Relaxed point defects in Cs4SnTe2Se2 (Pnma)

Each is one defect in a periodic cell, named by the atoms that it adds and removes. Nearby atoms may have rearranged, and its site needn't be the most stable one. Unless it was free, the lattice is the bulk crystal's, which may come from another functional.

One Se vacancy (Cs32Se15Sn8Te16, charge +2), relaxed in r2SCAN:
71
Lattice="0 11.2544 -9.4876 0 11.2544 9.4876 16.0124 0 0" pbc="T T T"
Cs 11.497 10.746 -7.994
Se 6.653 11.93 -7.963
Sn 13.448 14.08 -6.886
Cs 3.569 10.713 -6.222
Se 14.565 11.914 -6.217
Te 10.825 14.059 -5.93
Te 10.805 8.443 -4.934
Cs 14.847 8.433 -4.774
Cs 1.107 13.821 -4.785
Cs 8.126 16.713 -4.831
Cs 8.041 5.642 -4.667
Cs 8.024 11.251 -4.668
Te 5.106 14.119 -4.534
Te 5.218 8.454 -3.553
Se 1.41 6.335 -3.32
Se 1.403 10.54 -3.323
Cs 12.452 5.152 -3.215
Cs 12.482 11.726 -3.236
Cs 12.385 16.32 -3.211
Sn 2.59 8.44 -2.583
Sn 10.584 8.449 -2.151
Sn 10.541 19.684 -2.224
Cs 4.489 5.186 -1.53
Cs 4.479 11.735 -1.512
Se 9.33 17.594 -1.466
Se 9.401 6.349 -1.389
Se 9.408 10.559 -1.413
Cs 4.81 16.346 -1.43
Te 13.189 19.66 -1.268
Te 13.205 8.447 -1.147
Te 13.218 2.863 -0.172
Te 13.188 14.017 -0.165
Cs 9.184 2.823 -0.051
Cs 9.176 14.05 -0.066
Cs 15.929 0.064 0.001
Cs 15.96 5.672 -0.029
Cs 15.968 11.211 -0.014
Cs 6.898 8.464 0.078
Te 2.802 8.453 0.204
Cs 15.895 16.689 0.174
Te 2.674 19.501 0.151
Cs 6.991 19.702 0.227
Te 2.823 2.71 1.107
Te 2.854 14.177 1.112
Se 6.584 4.876 1.405
Se 6.6 11.992 1.41
Cs 11.543 6.114 1.482
Cs 11.511 10.768 1.48
Se 6.7 16.214 1.5
Cs 11.467 17.366 1.512
Sn 5.418 2.779 2.186
Sn 5.463 14.111 2.157
Sn 13.405 14.045 2.619
Cs 3.502 6.047 3.041
Cs 3.501 10.85 3.118
Cs 3.607 17.36 3.334
Se 14.68 4.906 3.409
Se 14.636 11.958 3.372
Se 14.57 16.167 3.35
Te 10.794 14.061 3.59
Te 10.692 8.429 4.483
Cs 14.591 8.477 4.476
Cs 8.114 11.377 4.656
Cs 1.128 14.153 4.795
Te 5.176 14.072 4.928
Te 5.146 8.349 5.844
Se 1.262 10.46 6.055
Cs 12.435 11.797 6.289
Sn 2.858 8.931 7.076
Se 9.356 10.536 8.019
Cs 4.88 12.03 8.014

One Se vacancy (Cs32Se15Sn8Te16, charge +1, atomic moments summing to 0.5 μB), relaxed in r2SCAN:
71
Lattice="0 11.2544 -9.4876 0 11.2544 9.4876 16.0124 0 0" pbc="T T T"
Cs 11.509 10.746 -7.995
Se 6.609 11.95 -8.025
Sn 13.443 14.068 -6.892
Cs 3.57 10.709 -6.244
Se 14.564 11.905 -6.217
Te 10.818 14.065 -5.929
Te 10.809 8.447 -4.935
Cs 14.871 8.43 -4.783
Cs 1.123 13.83 -4.801
Cs 8.019 5.639 -4.689
Cs 8.005 11.266 -4.704
Te 5.128 14.111 -4.535
Te 5.227 8.454 -3.535
Se 1.412 6.331 -3.305
Se 1.406 10.529 -3.308
Cs 12.458 5.145 -3.218
Cs 12.492 11.736 -3.239
Cs 12.391 16.348 -3.234
Sn 2.6 8.431 -2.563
Sn 10.594 8.451 -2.153
Sn 10.58 19.685 -2.2
Cs 4.501 5.136 -1.522
Cs 4.473 11.755 -1.501
Se 9.408 6.353 -1.393
Se 9.412 10.561 -1.421
Cs 4.727 16.437 -1.433
Se 9.366 17.598 -1.446
Te 13.215 8.445 -1.155
Te 13.217 19.659 -1.22
Te 13.224 2.852 -0.18
Te 13.208 14.074 -0.194
Cs 9.144 2.812 -0.067
Cs 9.161 14.061 -0.073
Cs 15.999 5.641 -0.003
Cs 15.993 11.244 -0.004
Cs 6.886 8.467 0.084
Cs 6.909 19.742 0.108
Te 2.802 8.453 0.219
Cs 15.969 16.815 0.184
Te 2.781 19.621 0.166
Te 2.802 2.779 1.133
Te 2.843 14.15 1.132
Se 6.594 4.901 1.42
Se 6.604 11.994 1.409
Cs 11.556 6.112 1.496
Cs 11.514 10.772 1.489
Se 6.682 16.205 1.491
Cs 11.469 17.373 1.517
Sn 5.406 2.798 2.169
Sn 5.453 14.104 2.177
Sn 13.394 14.069 2.591
Cs 3.566 6.107 3.139
Cs 3.529 10.823 3.194
Se 14.602 11.973 3.323
Cs 3.579 17.388 3.286
Se 14.672 4.896 3.4
Se 14.572 16.174 3.356
Te 10.781 14.063 3.574
Te 10.788 8.437 4.506
Cs 14.741 8.538 4.579
Cs 8.039 5.602 4.706
Cs 8.038 11.289 4.7
Cs 1.131 14.097 4.8
Te 5.189 14.067 4.951
Te 5.211 8.41 5.844
Se 1.384 10.534 6.126
Cs 12.458 11.791 6.275
Sn 2.609 8.455 6.87
Se 9.411 10.545 8.027
Cs 4.525 11.758 7.974
Cs 15.997 11.251 9.454

One Te vacancy (Cs32Se16Sn8Te15, charge +2), relaxed in r2SCAN:
71
Lattice="0 11.2544 -9.4876 0 11.2544 9.4876 16.0124 0 0" pbc="T T T"
Se 6.581 11.954 -8.094
Cs 11.535 10.739 -7.979
Sn 6.063 14.068 -7.008
Sn 13.448 14.068 -6.973
Cs 3.455 10.713 -6.196
Se 14.667 11.984 -6.217
Te 10.799 14.07 -5.993
Te 10.816 8.395 -4.955
Cs 14.876 8.424 -4.813
Cs 8.049 11.072 -4.691
Te 4.932 14.068 -4.598
Cs 0.727 14.069 -4.142
Te 5.202 8.512 -3.598
Cs 12.455 5.137 -3.279
Se 1.443 6.326 -3.304
Se 1.397 10.552 -3.274
Cs 12.478 11.743 -3.271
Cs 12.479 16.396 -3.271
Se 1.393 17.586 -3.268
Sn 2.59 8.445 -2.557
Sn 10.549 8.438 -2.178
Sn 10.548 19.702 -2.174
Cs 4.64 5.252 -1.687
Se 9.404 10.572 -1.452
Se 9.404 17.566 -1.453
Se 9.338 6.352 -1.403
Cs 4.461 11.716 -1.424
Cs 4.459 16.42 -1.424
Te 13.16 8.467 -1.192
Te 13.161 19.666 -1.19
Te 13.273 2.811 -0.264
Cs 9.293 2.819 -0.243
Te 13.238 14.067 -0.239
Cs 15.777 5.875 -0.1
Cs 9.16 14.067 -0.056
Cs 15.776 22.259 -0.097
Cs 15.994 11.229 0.05
Cs 6.905 8.565 0.086
Cs 15.993 16.908 0.055
Cs 6.907 19.571 0.087
Te 2.851 8.375 0.22
Te 2.848 19.766 0.219
Te 2.786 14.07 1.166
Se 6.565 4.928 1.39
Se 6.604 11.967 1.434
Se 6.602 16.165 1.435
Cs 11.538 6.15 1.51
Cs 11.53 10.781 1.492
Cs 11.53 17.355 1.489
Sn 5.407 14.066 2.157
Sn 13.437 14.067 2.554
Cs 3.507 10.774 3.224
Cs 3.504 17.359 3.226
Se 14.67 4.898 3.271
Cs 3.442 6.168 3.294
Se 14.602 11.959 3.318
Se 14.602 16.174 3.321
Te 10.813 14.066 3.545
Te 10.817 8.488 4.536
Cs 14.878 8.46 4.674
Cs 8.069 11.311 4.701
Cs 8.069 16.826 4.701
Cs 8.045 5.813 4.794
Cs 1.099 14.067 4.794
Te 5.187 14.067 4.941
Te 5.202 8.369 5.886
Se 1.446 10.56 6.188
Cs 12.456 11.744 6.209
Sn 2.592 8.439 6.929
Cs 4.649 11.63 7.806
Se 9.335 10.533 8.085

One Te vacancy (Cs32Se16Sn8Te15, charge -2), loosely relaxed in r2SCAN:
71
Lattice="0 11.2544 -9.4876 0 11.2544 9.4876 16.0124 0 0" pbc="T T T"
Se 6.575 11.964 -8.057
Cs 11.53 10.839 -7.99
Sn 13.5 14.067 -6.96
Se 14.761 11.954 -6.199
Cs 3.618 10.78 -6.133
Te 10.807 14.069 -5.863
Te 10.823 8.462 -4.986
Cs 14.954 8.422 -4.858
Cs 7.964 11.386 -4.792
Cs 7.963 16.756 -4.791
Te 5.107 14.068 -4.536
Cs 1.047 14.068 -4.363
Te 5.306 8.417 -3.583
Cs 12.478 5.133 -3.3
Se 1.391 6.267 -3.272
Se 1.378 10.54 -3.291
Cs 12.53 11.729 -3.31
Cs 12.53 16.407 -3.309
Se 1.376 17.596 -3.291
Sn 2.606 8.415 -2.511
Sn 10.565 8.451 -2.205
Sn 10.565 19.679 -2.206
Cs 4.546 5.2 -1.51
Se 9.393 10.556 -1.452
Cs 4.5 11.704 -1.521
Cs 4.5 16.433 -1.521
Se 9.391 17.577 -1.45
Se 9.419 6.333 -1.45
Te 13.178 8.47 -1.187
Te 13.178 19.665 -1.19
Te 13.299 2.816 -0.34
Te 13.255 14.068 -0.333
Cs 15.81 5.844 -0.061
Cs 9.148 14.069 -0.092
Cs 15.812 22.295 -0.063
Cs 9.065 2.815 0.044
Cs 0.02 11.25 0.007
Cs 0.02 16.889 0.007
Cs 6.867 8.4 0.118
Cs 6.869 19.738 0.119
Te 2.748 8.376 0.36
Te 2.75 19.76 0.356
Te 2.81 14.071 1.173
Se 6.572 4.919 1.431
Se 6.602 11.963 1.436
Se 6.602 16.176 1.436
Cs 11.53 6.042 1.498
Cs 11.54 10.799 1.486
Cs 11.541 17.338 1.485
Sn 5.081 2.814 1.989
Sn 5.422 14.07 2.181
Sn 13.417 14.066 2.522
Se 14.759 4.927 3.289
Cs 3.507 10.761 3.284
Se 14.629 11.941 3.293
Se 14.628 16.193 3.292
Cs 3.506 17.376 3.286
Cs 3.616 6.104 3.355
Te 10.732 14.069 3.571
Te 10.826 8.415 4.501
Cs 14.956 8.461 4.629
Cs 8.021 11.244 4.73
Cs 8.02 16.893 4.731
Cs 1.077 14.069 4.826
Te 5.196 14.07 4.972
Te 5.309 8.464 5.906
Se 1.39 10.619 6.215
Cs 12.478 11.749 6.188
Sn 2.605 8.469 6.971
Se 9.421 10.545 8.035
Cs 4.55 11.683 7.977

One Te vacancy (Cs32Se16Sn8Te15, charge +1, atomic moments summing to 0.6 μB), relaxed in r2SCAN:
71
Lattice="0 11.2544 -9.4876 0 11.2544 9.4876 16.0124 0 0" pbc="T T T"
Cs 11.467 10.768 -8.017
Se 6.513 11.943 -8.047
Sn 13.411 14.067 -6.973
Sn 6.642 14.072 -6.673
Cs 3.537 10.842 -6.187
Se 14.641 11.984 -6.219
Te 10.754 14.068 -6.012
Te 10.83 8.415 -4.991
Cs 14.896 8.421 -4.834
Cs 7.984 11.04 -4.694
Te 4.858 14.068 -4.514
Cs 0.78 14.069 -4.162
Te 5.19 8.467 -3.568
Cs 12.458 5.126 -3.299
Se 1.435 6.297 -3.291
Se 1.381 10.519 -3.272
Cs 12.441 11.743 -3.304
Cs 12.442 16.393 -3.304
Se 1.381 17.622 -3.27
Sn 2.579 8.422 -2.54
Sn 10.557 8.427 -2.214
Sn 10.556 19.704 -2.214
Cs 4.645 5.208 -1.596
Se 9.366 6.325 -1.482
Cs 4.476 11.722 -1.451
Cs 4.477 16.418 -1.451
Se 9.397 10.537 -1.45
Se 9.393 17.597 -1.448
Te 13.165 8.465 -1.217
Te 13.166 19.668 -1.221
Te 13.221 2.812 -0.271
Te 13.25 14.065 -0.269
Cs 9.135 2.816 -0.24
Cs 15.762 5.861 -0.089
Cs 9.129 14.069 -0.114
Cs 15.761 22.274 -0.086
Cs 0.002 11.222 0.037
Cs 0.002 16.914 0.038
Cs 6.909 8.46 0.125
Cs 6.91 19.678 0.126
Te 2.816 8.352 0.241
Te 2.821 19.785 0.24
Te 2.794 14.07 1.187
Se 6.512 4.945 1.439
Se 6.607 11.967 1.432
Se 6.607 16.17 1.433
Cs 11.468 6.114 1.47
Cs 11.534 10.773 1.46
Cs 11.532 17.361 1.46
Sn 5.417 14.068 2.17
Sn 13.438 14.064 2.523
Cs 3.517 10.753 3.233
Cs 3.519 17.383 3.234
Se 14.64 4.897 3.266
Cs 3.537 6.043 3.301
Se 14.606 11.962 3.295
Se 14.602 16.169 3.294
Te 10.81 14.066 3.499
Te 10.832 8.463 4.497
Cs 14.896 8.462 4.653
Cs 8.052 11.284 4.68
Cs 8.054 16.847 4.681
Cs 7.982 5.844 4.794
Cs 1.112 14.07 4.788
Te 5.213 14.069 4.959
Te 5.188 8.425 5.921
Se 1.431 10.59 6.196
Cs 12.458 11.755 6.189
Sn 2.577 8.467 6.948
Cs 4.642 11.676 7.895
Se 9.369 10.555 8.003

One Te vacancy (Cs32Se16Sn8Te15, charge -1, atomic moments summing to 0.5 μB), relaxed in r2SCAN:
71
Lattice="0 11.2544 -9.4876 0 11.2544 9.4876 16.0124 0 0" pbc="T T T"
Cs 11.516 10.821 -8.002
Se 6.58 11.962 -8.045
Sn 13.517 14.067 -6.956
Se 14.748 11.963 -6.197
Cs 3.614 10.786 -6.146
Te 10.864 14.064 -5.901
Te 10.818 8.461 -4.994
Cs 14.931 8.421 -4.845
Cs 7.97 11.396 -4.792
Cs 7.967 16.745 -4.789
Te 5.102 14.071 -4.532
Cs 1.063 14.068 -4.348
Te 5.255 8.423 -3.547
Cs 12.468 5.132 -3.289
Se 1.408 6.283 -3.275
Se 1.388 10.521 -3.287
Cs 12.525 11.728 -3.301
Cs 12.526 16.409 -3.301
Se 1.388 17.617 -3.286
Sn 2.599 8.414 -2.513
Sn 10.561 8.452 -2.214
Sn 10.564 19.679 -2.213
Cs 4.56 5.179 -1.495
Se 9.414 6.336 -1.46
Se 9.389 10.557 -1.465
Cs 4.512 11.723 -1.51
Cs 4.513 16.413 -1.511
Se 9.388 17.577 -1.462
Te 13.179 8.465 -1.202
Te 13.181 19.665 -1.2
Te 13.273 2.813 -0.292
Te 13.243 14.065 -0.294
Cs 15.805 5.85 -0.063
Cs 9.132 14.07 -0.106
Cs 15.806 22.289 -0.063
Cs 9.05 2.816 0.032
Cs 0.021 11.251 0.013
Cs 0.02 16.89 0.014
Cs 6.888 8.402 0.131
Cs 6.89 19.737 0.133
Te 2.774 8.382 0.313
Te 2.774 19.753 0.31
Te 2.808 14.071 1.181
Se 6.578 4.922 1.444
Se 6.605 11.965 1.444
Se 6.605 16.177 1.445
Cs 11.517 6.064 1.484
Cs 11.53 10.781 1.475
Cs 11.53 17.356 1.474
Sn 5.089 2.814 1.994
Sn 5.424 14.071 2.186
Sn 13.425 14.065 2.524
Se 14.749 4.917 3.29
Cs 3.613 6.096 3.342
Cs 3.515 10.763 3.273
Se 14.616 11.951 3.292
Se 14.614 16.182 3.292
Cs 3.513 17.376 3.274
Te 10.776 14.062 3.541
Te 10.819 8.417 4.494
Cs 14.932 8.463 4.642
Cs 8.02 11.242 4.728
Cs 8.02 16.895 4.73
Cs 1.097 14.069 4.813
Te 5.202 14.071 4.976
Te 5.254 8.461 5.94
Se 1.406 10.603 6.21
Cs 12.468 11.75 6.199
Sn 2.598 8.472 6.971
Se 9.417 10.543 8.026
Cs 4.563 11.705 7.992

One Cs vacancy (Cs31Se16Sn8Te16, charge -1), relaxed in r2SCAN:
71
Lattice="0 11.2544 -9.4876 0 11.2544 9.4876 16.0124 0 0" pbc="T T T"
Cs 0.043 11.283 -9.461
Cs 11.575 10.762 -7.99
Se 6.606 11.957 -8.049
Sn 13.415 14.074 -6.909
Cs 3.533 10.793 -6.245
Se 14.683 12.035 -6.133
Te 10.795 14.028 -5.921
Te 10.825 8.429 -4.967
Cs 1.313 14.384 -4.867
Cs 14.889 8.442 -4.819
Cs 8.011 11.222 -4.768
Cs 7.971 5.634 -4.745
Te 5.267 14.002 -4.529
Te 5.197 8.425 -3.606
Se 1.388 10.56 -3.373
Se 1.38 6.336 -3.321
Cs 12.431 16.379 -3.263
Cs 12.515 5.138 -3.217
Cs 12.511 11.742 -3.249
Se 1.386 17.616 -3.218
Sn 2.565 8.458 -2.603
Sn 10.588 8.437 -2.18
Sn 10.576 19.68 -2.184
Cs 4.468 16.387 -1.567
Se 9.399 6.329 -1.458
Cs 4.484 11.728 -1.518
Se 9.368 17.586 -1.454
Cs 4.448 5.175 -1.427
Se 9.392 10.534 -1.438
Te 13.201 8.436 -1.171
Te 13.198 19.669 -1.188
Te 13.226 2.803 -0.213
Te 13.179 14.08 -0.21
Cs 9.148 2.744 -0.081
Cs 9.11 14.057 -0.085
Cs 0.024 11.272 -0.047
Cs 0.01 16.891 0.032
Cs 0.166 5.605 0.117
Cs 6.829 8.395 0.089
Cs 6.868 19.713 0.14
Te 2.818 8.471 0.154
Te 2.787 19.723 0.274
Te 2.835 2.779 1.123
Te 2.796 14.023 1.175
Se 6.698 4.862 1.354
Se 6.603 11.934 1.442
Se 6.582 16.144 1.42
Cs 11.463 6.085 1.498
Cs 11.521 10.762 1.499
Cs 11.515 17.358 1.487
Sn 5.429 2.847 2.176
Sn 5.405 14.036 2.18
Sn 13.419 14.061 2.571
Cs 3.514 17.355 3.246
Se 14.51 4.975 3.298
Cs 3.555 10.571 3.251
Se 14.607 11.951 3.287
Se 14.608 16.155 3.33
Te 10.803 14.062 3.579
Te 10.796 8.433 4.523
Cs 7.747 5.745 4.7
Cs 14.945 8.409 4.667
Cs 7.971 11.233 4.769
Cs 1.153 14.034 4.811
Te 5.192 14.059 4.961
Te 5.219 8.48 6.047
Se 1.406 10.571 6.199
Cs 12.513 11.723 6.238
Sn 2.584 8.46 6.969
Cs 4.515 11.761 7.998
Se 9.421 10.539 8.061

One Sn vacancy (Cs32Se16Sn7Te16, charge -4), relaxed in r2SCAN:
71
Lattice="0 11.2544 -9.4876 0 11.2544 9.4876 16.0124 0 0" pbc="T T T"
Se 7.161 11.215 -8.105
Cs 10.958 10.861 -8
Sn 13.273 14.068 -6.946
Cs 4.128 11.44 -6.398
Se 14.478 11.963 -6.255
Te 10.761 14.067 -5.73
Te 10.954 8.462 -5.052
Cs 1.234 14.072 -5.047
Cs 14.921 8.519 -4.906
Cs 7.959 11.357 -4.752
Cs 7.921 5.829 -4.736
Cs 7.958 16.779 -4.746
Te 5.436 14.074 -3.938
Te 5.133 8.488 -3.571
Se 1.352 6.379 -3.362
Se 1.386 10.594 -3.348
Cs 12.606 11.759 -3.255
Cs 12.604 16.377 -3.257
Se 1.384 17.541 -3.349
Cs 12.42 5.172 -3.222
Sn 2.531 8.471 -2.571
Sn 10.668 8.517 -2.269
Sn 10.668 19.613 -2.266
Se 9.334 6.526 -1.551
Se 9.58 10.69 -1.538
Se 9.578 17.442 -1.535
Cs 4.39 11.737 -1.393
Cs 4.387 16.402 -1.39
Cs 4.665 5.204 -1.184
Te 13.258 8.432 -1.17
Te 13.258 19.701 -1.168
Cs 8.868 14.068 -0.363
Te 12.861 2.813 -0.216
Te 13.252 14.067 -0.197
Cs 15.965 0.13 -0.033
Cs 15.966 5.501 -0.032
Cs 6.905 8.696 -0.032
Cs -0.001 11.221 -0.005
Cs -0.001 16.914 -0.004
Cs 6.904 19.441 -0.032
Cs 8.681 2.813 0.25
Te 2.7 8.4 0.221
Te 2.696 19.737 0.221
Te 2.458 2.812 0.738
Se 7.168 5.668 1.386
Te 2.754 14.068 1.414
Cs 10.953 6.019 1.491
Cs 11.554 10.768 1.459
Se 6.57 11.985 1.546
Se 6.572 16.154 1.546
Cs 11.554 17.366 1.46
Sn 5.396 14.07 2.351
Sn 13.454 14.07 2.592
Cs 4.132 5.443 3.087
Se 14.475 4.92 3.231
Cs 3.508 10.638 3.26
Cs 3.509 17.5 3.257
Se 14.641 11.976 3.353
Se 14.642 16.163 3.356
Te 10.813 14.064 3.517
Te 10.952 8.419 4.439
Cs 14.918 8.362 4.583
Cs 7.921 11.057 4.753
Cs 1.203 14.068 5.102
Te 5.267 14.07 5.127
Te 5.129 8.389 5.918
Se 1.348 10.503 6.125
Cs 12.422 11.709 6.267
Sn 2.527 8.41 6.916
Se 9.336 10.354 7.936
Cs 4.665 11.678 8.311

One interstitial Se atom (Cs32Se17Sn8Te16, charge -2), loosely relaxed in r2SCAN:
73
Lattice="0 11.2544 -9.4876 0 11.2544 9.4876 16.0124 0 0" pbc="T T T"
Cs 0.039 11.245 -9.457
Se 6.532 11.916 -8.072
Cs 11.621 10.789 -7.952
Sn 13.446 14.129 -6.904
Cs 3.455 10.776 -6.27
Se 14.667 12.045 -6.139
Te 10.834 14.097 -5.903
Te 10.809 8.439 -5.036
Cs 14.847 8.441 -4.987
Cs 8.032 11.29 -4.848
Cs 1.133 14.13 -4.657
Te 5.162 14.06 -4.564
Te 5.122 8.437 -3.65
Cs 12.519 5.123 -3.254
Se 1.328 6.332 -3.33
Se 1.332 10.545 -3.332
Cs 12.516 11.758 -3.251
Se 1.431 17.583 -3.326
Cs 12.43 16.463 -3.186
Sn 2.523 8.438 -2.606
Sn 10.566 8.443 -2.258
Sn 10.91 19.701 -2.034
Se 9.413 6.291 -1.614
Se 9.408 10.593 -1.612
Cs 4.463 5.159 -1.529
Cs 4.466 11.718 -1.527
Cs 4.518 16.396 -1.544
Te 13.206 8.441 -1.297
Se 9.535 17.597 -1.287
Te 13.571 19.694 -0.637
Te 13.254 2.832 -0.204
Te 13.255 14.048 -0.211
Cs 9.151 2.75 -0.065
Cs 6.886 8.438 -0.065
Cs 9.153 14.132 -0.061
Cs 15.954 5.67 0.018
Cs 15.954 11.215 0.016
Cs 0.039 16.891 0.03
Cs 7.016 19.694 0.01
Te 2.769 8.437 0.176
Te 2.883 19.693 0.202
Te 2.741 2.809 1.126
Te 2.742 14.064 1.127
Se 6.57 4.851 1.381
Cs 11.453 6.152 1.434
Cs 11.453 10.735 1.43
Se 6.574 12.027 1.376
Se 6.531 16.22 1.414
Cs 11.624 17.35 1.538
Sn 5.365 2.783 2.132
Sn 5.368 14.095 2.127
Se 9.062 8.442 2.354
Sn 13.448 14.004 2.576
Cs 3.568 6.126 3.206
Cs 3.571 10.753 3.206
Cs 3.452 17.354 3.218
Se 14.608 4.984 3.348
Se 14.61 11.895 3.343
Se 14.666 16.087 3.347
Te 10.836 14.038 3.578
Te 10.723 8.418 4.527
Cs 8.038 5.845 4.636
Cs 8.028 11.047 4.635
Cs 8.033 16.845 4.637
Cs 1.132 14.002 4.831
Te 5.162 14.074 4.918
Cs 14.747 8.441 4.967
Te 5.19 8.439 5.891
Se 1.433 10.549 6.163
Cs 12.433 11.676 6.303
Sn 2.598 8.438 6.919
Cs 4.52 11.735 7.944
Se 9.529 10.547 8.201

One interstitial Se atom (Cs32Se17Sn8Te16, charge -1, atomic moments summing to 0.6 μB), loosely relaxed in r2SCAN:
73
Lattice="0 11.2544 -9.4876 0 11.2544 9.4876 16.0124 0 0" pbc="T T T"
Cs 0.024 11.256 -9.483
Se 6.56 11.933 -8.081
Cs 11.604 10.79 -7.973
Sn 13.441 14.112 -6.916
Cs 3.48 10.775 -6.253
Se 14.651 12.017 -6.17
Te 10.828 14.084 -5.916
Te 10.821 8.44 -5.036
Cs 14.867 8.439 -4.898
Cs 8.007 11.264 -4.823
Cs 1.139 14.114 -4.676
Te 5.179 14.056 -4.563
Te 5.154 8.435 -3.609
Cs 12.515 5.132 -3.262
Se 1.353 6.331 -3.327
Se 1.355 10.543 -3.326
Cs 12.515 11.749 -3.261
Se 1.43 17.589 -3.316
Cs 12.469 16.415 -3.205
Sn 2.544 8.436 -2.592
Sn 10.577 8.444 -2.255
Sn 10.704 19.698 -2.015
Se 9.413 6.307 -1.581
Se 9.41 10.578 -1.58
Cs 4.474 5.159 -1.518
Cs 4.476 11.718 -1.517
Cs 4.509 16.381 -1.539
Te 13.201 8.439 -1.262
Se 9.442 17.59 -1.329
Te 13.39 19.692 -0.978
Te 13.231 2.819 -0.214
Te 13.229 14.06 -0.222
Cs 9.142 2.803 -0.063
Cs 9.139 14.078 -0.066
Cs 15.965 5.666 -0.002
Cs 6.925 8.44 0.038
Cs 15.968 11.221 -0.002
Cs 0.024 16.879 0.005
Cs 6.891 19.695 0.071
Te 2.782 8.438 0.193
Te 2.83 19.694 0.219
Te 2.761 2.808 1.133
Te 2.761 14.062 1.134
Se 6.577 4.873 1.396
Cs 11.467 6.127 1.425
Cs 11.464 10.756 1.426
Se 6.581 12.007 1.394
Se 6.558 16.201 1.406
Cs 11.605 17.347 1.514
Sn 5.381 2.791 2.138
Sn 5.382 14.087 2.136
Se 9.095 8.441 2.589
Sn 13.44 14.025 2.563
Cs 3.574 6.127 3.218
Cs 3.578 10.75 3.218
Cs 3.479 17.355 3.234
Se 14.6 4.97 3.327
Se 14.597 11.913 3.323
Se 14.652 16.116 3.316
Te 10.828 14.05 3.567
Te 10.9 8.443 4.585
Cs 8.05 5.736 4.667
Cs 14.916 8.442 4.723
Cs 8.05 11.146 4.669
Cs 8.007 16.869 4.664
Cs 1.139 14.016 4.812
Te 5.181 14.071 4.924
Te 5.213 8.439 5.927
Se 1.433 10.546 6.171
Cs 12.468 11.723 6.285
Sn 2.609 8.44 6.928
Cs 4.511 11.751 7.948
Se 9.44 10.55 8.16

One interstitial Te atom (Cs32Se16Sn8Te17, charge -2), loosely relaxed in r2SCAN:
73
Lattice="0 11.2544 -9.4876 0 11.2544 9.4876 16.0124 0 0" pbc="T T T"
Cs 0.052 11.259 -9.456
Se 6.522 11.929 -8.086
Cs 11.653 10.807 -7.932
Sn 13.464 14.143 -6.894
Cs 3.41 10.817 -6.297
Se 14.695 12.067 -6.13
Te 10.851 14.099 -5.889
Te 10.811 8.444 -5.052
Cs 14.835 8.44 -5.019
Cs 8.031 11.297 -4.876
Cs 1.148 14.168 -4.658
Te 5.151 14.055 -4.572
Te 5.071 8.439 -3.749
Se 1.3 10.551 -3.35
Cs 12.539 5.122 -3.252
Se 1.299 6.329 -3.348
Se 1.442 17.591 -3.327
Cs 12.537 11.755 -3.248
Cs 12.448 16.465 -3.164
Sn 2.495 8.44 -2.646
Sn 10.57 8.442 -2.275
Sn 10.929 19.696 -1.976
Se 9.422 6.282 -1.643
Se 9.417 10.6 -1.639
Cs 4.449 5.155 -1.541
Cs 4.452 11.72 -1.538
Cs 4.507 16.39 -1.542
Te 13.204 8.441 -1.304
Se 9.551 17.59 -1.239
Te 13.61 19.695 -0.602
Cs 6.747 8.436 -0.359
Te 13.261 2.841 -0.193
Te 13.263 14.042 -0.197
Cs 9.155 2.77 -0.035
Cs 15.96 5.679 0.018
Cs 15.96 11.202 0.018
Cs 9.154 14.114 -0.034
Cs 0.053 16.875 0.035
Cs 7.012 19.695 0.032
Te 2.779 8.435 0.135
Te 2.876 19.696 0.215
Te 2.734 2.842 1.116
Te 2.733 14.035 1.115
Se 6.577 4.875 1.397
Cs 11.491 6.127 1.42
Cs 11.489 10.756 1.42
Se 6.581 12.004 1.395
Se 6.519 16.207 1.401
Cs 11.655 17.328 1.559
Sn 5.364 2.801 2.118
Sn 5.363 14.077 2.114
Te 8.843 8.439 2.32
Sn 13.464 13.987 2.59
Cs 3.617 6.169 3.2
Cs 3.619 10.709 3.201
Cs 3.408 17.314 3.192
Se 14.608 11.866 3.348
Se 14.608 5.01 3.351
Se 14.693 16.063 3.358
Te 10.851 14.039 3.593
Te 10.708 8.436 4.597
Cs 8.031 16.843 4.609
Cs 8.033 5.716 4.774
Cs 8.031 11.169 4.772
Cs 1.147 13.964 4.826
Te 5.154 14.078 4.912
Cs 14.767 8.442 4.999
Te 5.215 8.441 5.929
Se 1.444 10.542 6.161
Cs 12.448 11.673 6.323
Sn 2.616 8.439 6.93
Cs 4.509 11.742 7.946
Se 9.55 10.548 8.243
